Relaxed crystal structures

Al2RuO5 (P-3m1), relaxed in r2SCAN:
{"group": "P-3m1", "cell": {"a": 2.897, "c": 12.938}, "sites": [["Al", "2d", "1/3", "2/3", 0.3949], ["Ru", "1a", 0, 0, 0], ["O", "1b", 0, 0, 0.5], ["O", "2d", "1/3", "2/3", 0.6558], ["O", "2d", "1/3", "2/3", 0.9154]]}

Al2RuO5 (Pnnm), relaxed in r2SCAN:
{"group": "Pnnm", "cell": {"a": 7.812, "b": 8.541, "c": 5.586}, "sites": [["Ru", "4e", 0, 0, 0.2183], ["Al", "4g", 0.3644, 0.1071, 0.5], ["Al", "4g", 0.2449, 0.2489, 0], ["O", "4g", 0.3995, 0.3464, 0.5], ["O", "4g", 0.4308, 0.3678, 0], ["O", "4g", 0.093, 0.3943, 0], ["O", "8h", 0.2299, 0.1201, 0.2422]]}

Al2RuO5 (C2/c), relaxed in r2SCAN:
{"group": "C2/c", "cell": {"a": 12.264, "b": 4.745, "c": 5.171, "beta": 101.13}, "sites": [["Ru", "4d", 0.25, 0.25, 0.5], ["Al", "8f", 0.0586, 0.2508, 0.0599], ["O", "4e", 0, 0.5569, 0.25], ["O", "8f", 0.0896, 0.0885, 0.4125], ["O", "8f", 0.1965, 0.585, 0.6482]]}

Al2RuO5 (C2/c), relaxed in r2SCAN:
{"group": "C2/c", "cell": {"a": 60.129, "b": 4.732, "c": 5.185, "beta": 91.23}, "sites": [["Ru", "4c", 0.25, 0.25, 0], ["Ru", "8f", 0.208, 0.2496, 0.6431], ["Ru", "8f", 0.1661, 0.2523, 0.2862], ["Al", "8f", 0.0117, 0.2503, 0.0356], ["Al", "8f", 0.046, 0.7501, 0.9097], ["Al", "8f", 0.0696, 0.7506, 0.4809], ["Al", "8f", 0.1039, 0.2521, 0.3557], ["Al", "8f", 0.1273, 0.2487, 0.9278], ["O", "4e", 0, 0.5569, 0.25], ["O", "8f", 0.0177, 0.0965, 0.3863], ["O", "8f", 0.0401, 0.5966, 0.559], ["O", "8f", 0.0578, 0.0569, 0.6953], ["O", "8f", 0.0755, 0.5964, 0.8314], ["O", "8f", 0.0979, 0.0946, 0.0048], ["O", "8f", 0.1154, 0.5566, 0.1427], ["O", "8f", 0.1338, 0.0878, 0.2656], ["O", "8f", 0.1547, 0.5826, 0.4607], ["O", "8f", 0.1777, 0.9272, 0.1071], ["O", "8f", 0.1958, 0.5725, 0.8225], ["O", "8f", 0.2201, 0.931, 0.4606], ["O", "8f", 0.2377, 0.5689, 0.1822]]}

Al2RuO5 (C2/c), relaxed in r2SCAN:
{"group": "C2/c", "cell": {"a": 9.529, "b": 5.002, "c": 6.834, "beta": 110.93}, "sites": [["Ru", "4a", 0, 0, 0], ["Al", "8f", 0.37, 0.0099, 0.7838], ["O", "4e", 0, 0.7844, 0.25], ["O", "8f", 0.9147, 0.3522, 0.0527], ["O", "8f", 0.1929, 0.8402, 0.6599]]}

Al2RuO5 (Cmcm), relaxed in r2SCAN:
{"group": "Cmcm", "cell": {"a": 3.607, "b": 9.397, "c": 9.944}, "sites": [["Ru", "4c", 0, 0.1817, 0.25], ["Al", "8f", 0, 0.1403, 0.5537], ["O", "4c", 0, 0.7559, 0.25], ["O", "8f", 0, 0.0445, 0.1095], ["O", "8f", 0, 0.3107, 0.0694]]}

Al2RuO5 (Pnna), relaxed in r2SCAN:
{"group": "Pnna", "cell": {"a": 5.176, "b": 12.266, "c": 4.737}, "sites": [["Ru", "4d", 0.3716, 0.25, 0.25], ["Al", "8e", 0.0323, 0.0589, 0.2532], ["O", "4c", 0.25, 0, 0.5546], ["O", "8e", 0.3606, 0.0911, 0.0795], ["O", "8e", 0.576, 0.1872, 0.5443]]}

Al2TiO5 (Pnna), relaxed in r2SCAN:
{"group": "Pnna", "cell": {"a": 5.211, "b": 12.035, "c": 4.721}, "sites": [["Ti", "4d", 0.3878, 0.25, 0.25], ["Al", "8e", 0.0338, 0.0608, 0.255], ["O", "4c", 0.25, 0, 0.5534], ["O", "8e", 0.366, 0.0934, 0.0794], ["O", "8e", 0.5745, 0.1925, 0.5421]]}

Al2TiO5 (C2/c), relaxed in r2SCAN:
{"group": "C2/c", "cell": {"a": 12.166, "b": 4.739, "c": 5.198, "beta": 102.52}, "sites": [["Ti", "4d", 0.25, 0.25, 0.5], ["Al", "8f", 0.0592, 0.2524, 0.0622], ["O", "4e", 0, 0.5557, 0.25], ["O", "8f", 0.0912, 0.0913, 0.425], ["O", "8f", 0.1991, 0.5857, 0.6571]]}

Al2RuO5 (P-1), relaxed in r2SCAN:
{"group": "P-1", "cell": {"a": 7.517, "b": 8.141, "c": 5.667, "alpha": 89.96, "beta": 100.43, "gamma": 105.67}, "sites": [["Ru", "2i", 0.3165, 0.7069, 0.4699], ["Ru", "2i", 0.3059, 0.7048, 0.9406], ["Al", "2i", 0.1053, 0.385, 0.6432], ["Al", "2i", 0.0993, 0.9165, 0.1595], ["Al", "2i", 0.285, 0.0678, 0.7037], ["Al", "2i", 0.2735, 0.3279, 0.1872], ["O", "2i", 0.0948, 0.1373, 0.1255], ["O", "2i", 0.1166, 0.6826, 0.1757], ["O", "2i", 0.2692, 0.4564, 0.9362], ["O", "2i", 0.28, 0.9359, 0.9507], ["O", "2i", 0.0994, 0.1631, 0.6652], ["O", "2i", 0.0956, 0.6225, 0.6367], ["O", "2i", 0.2808, 0.4541, 0.4455], ["O", "2i", 0.2819, 0.9409, 0.4508], ["O", "2i", 0.4848, 0.2602, 0.2384], ["O", "2i", 0.5031, 0.2365, 0.7564]]}

Al2TiO5 (C2/c), relaxed in r2SCAN:
{"group": "C2/c", "cell": {"a": 59.564, "b": 4.745, "c": 5.208, "beta": 93.22}, "sites": [["Ti", "4c", 0.25, 0.25, 0], ["Ti", "8f", 0.2082, 0.2476, 0.6695], ["Ti", "8f", 0.1667, 0.261, 0.3475], ["Al", "8f", 0.0118, 0.2502, 0.0399], ["Al", "8f", 0.0465, 0.7501, 0.9285], ["Al", "8f", 0.0701, 0.7503, 0.5085], ["Al", "8f", 0.1048, 0.2514, 0.3973], ["Al", "8f", 0.1282, 0.2498, 0.9769], ["O", "4e", 0, 0.5568, 0.25], ["O", "8f", 0.0178, 0.0965, 0.3936], ["O", "8f", 0.0404, 0.5966, 0.5748], ["O", "8f", 0.0583, 0.0569, 0.7185], ["O", "8f", 0.0761, 0.5966, 0.8618], ["O", "8f", 0.0988, 0.095, 0.044], ["O", "8f", 0.1162, 0.5563, 0.1881], ["O", "8f", 0.135, 0.092, 0.3269], ["O", "8f", 0.1559, 0.5866, 0.514], ["O", "8f", 0.1784, 0.9246, 0.1494], ["O", "8f", 0.1964, 0.5746, 0.8566], ["O", "8f", 0.2204, 0.9286, 0.4808], ["O", "8f", 0.2378, 0.5713, 0.1893]]}

Al2RuO5 (C2/c), relaxed in r2SCAN+U:
{"group": "C2/c", "cell": {"a": 9.525, "b": 5.013, "c": 6.842, "beta": 111.03}, "sites": [["Ru", "4a", 0, 0, 0], ["Al", "8f", 0.3701, 0.0101, 0.7839], ["O", "4e", 0, 0.7835, 0.25], ["O", "8f", 0.9149, 0.3525, 0.0528], ["O", "8f", 0.193, 0.8396, 0.6604]]}

Al2RuO5 (C2/c), relaxed in r2SCAN+U:
{"group": "C2/c", "cell": {"a": 60.345, "b": 4.734, "c": 5.201, "beta": 91.38}, "sites": [["Ru", "4c", 0.25, 0.25, 0], ["Ru", "8f", 0.2076, 0.2492, 0.645], ["Ru", "8f", 0.1652, 0.2537, 0.2939], ["Al", "8f", 0.0117, 0.2503, 0.0359], ["Al", "8f", 0.0458, 0.7501, 0.9112], ["Al", "8f", 0.0692, 0.7507, 0.4831], ["Al", "8f", 0.1034, 0.2524, 0.3592], ["Al", "8f", 0.1267, 0.2489, 0.9317], ["O", "4e", 0, 0.5569, 0.25], ["O", "8f", 0.0176, 0.0964, 0.3869], ["O", "8f", 0.0399, 0.5966, 0.5602], ["O", "8f", 0.0575, 0.0569, 0.6971], ["O", "8f", 0.0751, 0.5963, 0.8339], ["O", "8f", 0.0975, 0.0945, 0.008], ["O", "8f", 0.1148, 0.5567, 0.1466], ["O", "8f", 0.1332, 0.0882, 0.2702], ["O", "8f", 0.1539, 0.5845, 0.4638], ["O", "8f", 0.1772, 0.924, 0.1125], ["O", "8f", 0.1954, 0.5761, 0.8271], ["O", "8f", 0.22, 0.9305, 0.4642], ["O", "8f", 0.2375, 0.5674, 0.1839]]}

Al2RuO5 (P21/c), relaxed in r2SCAN:
{"group": "P2_1/c", "cell": {"a": 24.052, "b": 4.733, "c": 5.182, "beta": 91.26}, "sites": [["Al", "4e", 0.0429, 0.0001, 0.3216], ["Al", "4e", 0.1017, 0.0006, 0.7623], ["Al", "4e", 0.1875, 0.502, 0.9048], ["Al", "4e", 0.246, 0.0013, 0.8445], ["Ru", "4e", 0.3429, 0.5022, 0.0052], ["Ru", "4e", 0.4476, 0.4997, 0.6685], ["O", "4e", 0.028, 0.6534, 0.1693], ["O", "4e", 0.0723, 0.1931, 0.042], ["O", "4e", 0.1165, 0.6536, 0.9148], ["O", "4e", 0.1726, 0.1553, 0.7527], ["O", "4e", 0.2162, 0.6934, 0.6236], ["O", "4e", 0.2621, 0.1621, 0.5098], ["O", "4e", 0.3145, 0.6672, 0.3256], ["O", "4e", 0.3718, 0.1767, 0.1899], ["O", "4e", 0.4174, 0.6766, 0.9841], ["O", "4e", 0.4778, 0.1797, 0.8555]]}
